Relaxed structures: P63/mmc La(0001) on Fm-3m HfN(100)

5 cells of La(0001) on 6 of HfN(100), with [1-100] along [011]; the film is strained by +2.1% and −1.7% in the plane and −0.3% along its normal. The learned potential PET-MAD placed the film on the substrate, for up to three pairs of terminations. DFT then relaxed up to 6 Å on each side of the interface, with the rest of the substrate held and the rest of the film rigid, and the same atoms of each slab alone.

The interface (Hf36La20N36), relaxed in r2SCAN+rVV10:
92
Lattice="-6.3839 0 0 -3.192 -9.5759 0 0 0 36" pbc="T T F"
N -6.377 -6.384 6.568
N -3.185 -6.384 6.568
N -6.377 -3.192 6.568
N -3.185 -3.192 6.568
N -6.377 0 6.568
N -3.185 0 6.568
Hf -7.975 -7.98 6.769
Hf -4.783 -7.98 6.769
Hf -7.975 -4.788 6.769
Hf -4.783 -4.788 6.769
Hf -4.783 -1.596 6.769
Hf -1.591 -1.596 6.769
N -7.976 -7.981 8.907
N -4.784 -7.981 8.907
Hf -6.382 -6.385 8.928
Hf -3.19 -6.385 8.928
N -7.976 -4.789 8.907
N -4.784 -4.789 8.907
Hf -6.382 -3.193 8.928
Hf -3.19 -3.193 8.928
N -4.784 -1.597 8.907
N -1.592 -1.597 8.907
Hf -6.382 -0.001 8.928
Hf -3.19 -0.001 8.928
Hf -7.98 -7.98 11.18
Hf -4.788 -7.98 11.18
N -6.384 -6.384 11.18
N -3.192 -6.384 11.18
Hf -4.788 -4.788 11.18
Hf -1.596 -4.788 11.18
N -6.384 -3.192 11.18
N -3.192 -3.192 11.18
Hf -4.788 -1.596 11.18
Hf -1.596 -1.596 11.18
N -3.192 0 11.18
N 0 0 11.18
N -7.978 -7.982 13.405
N -4.79 -7.98 13.405
Hf -6.383 -6.386 13.448
Hf -3.195 -6.387 13.449
N -4.791 -4.788 13.401
N -1.597 -4.787 13.387
Hf -6.383 -3.187 13.448
Hf -3.195 -3.191 13.449
N -4.788 -1.597 13.407
N -1.597 -1.594 13.405
Hf -3.193 0 13.446
Hf -0.001 0.001 13.447
Hf -1.596 -4.788 15.643
Hf -7.986 -7.981 15.68
Hf -4.788 -7.991 15.673
N -6.383 -6.388 15.723
N -3.195 -6.387 15.737
Hf -4.786 -4.788 15.668
N -6.382 -3.188 15.724
N -3.194 -3.187 15.736
Hf -4.787 -1.583 15.675
Hf -1.598 -1.594 15.68
N -6.385 -9.575 15.762
N -0.002 -0.001 15.765
N -4.787 -7.999 17.924
N -7.979 -7.942 17.924
Hf -6.372 -6.376 17.915
Hf -3.2 -6.375 17.937
N -1.602 -4.788 17.907
Hf -6.371 -3.195 17.918
Hf -3.198 -3.206 17.936
N -4.787 -1.574 17.924
N -1.593 -1.634 17.924
Hf -3.199 -9.571 17.994
N -4.788 -4.788 17.95
Hf -3.198 -0.002 17.993
La -4.834 -8.178 20.722
La -7.911 -7.218 20.697
La -4.9 -4.787 20.718
La -1.532 -2.33 20.694
La -4.804 -1.395 20.715
La -9.314 -8.821 23.785
La -2.829 -4.803 23.765
La -2.911 -0.756 23.818
La -6.107 -6.648 23.924
La -6.082 -2.912 23.934
La -6.86 -8.634 26.957
La -3.668 -6.719 26.957
La -6.86 -4.803 26.957
La -3.668 -2.888 26.957
La -0.476 -0.973 26.957
La -8.974 -8.63 29.723
La -5.782 -6.715 29.723
La -2.59 -4.8 29.723
La -5.782 -2.884 29.723
La -2.59 -0.969 29.723

The strained slab of P63/mmc La(0001) alone (La20), relaxed in r2SCAN+rVV10:
20
Lattice="-6.3839 0 0 -3.192 -9.5759 0 0 0 22.4" pbc="T T F"
La -4.828 -8.608 6.91
La -8.092 -6.641 6.898
La -4.832 -4.712 6.915
La -1.669 -2.84 6.918
La -4.856 -0.891 6.93
La -9.105 -8.524 9.726
La -5.919 -6.617 9.672
La -2.723 -4.69 9.727
La -5.909 -2.781 9.713
La -2.717 -0.863 9.711
La -7.031 -8.601 12.762
La -3.839 -6.686 12.762
La -7.031 -4.771 12.762
La -3.839 -2.856 12.762
La -0.647 -0.941 12.762
La -9.145 -8.598 15.528
La -5.953 -6.683 15.528
La -2.761 -4.767 15.528
La -5.953 -2.852 15.528
La -2.761 -0.937 15.528
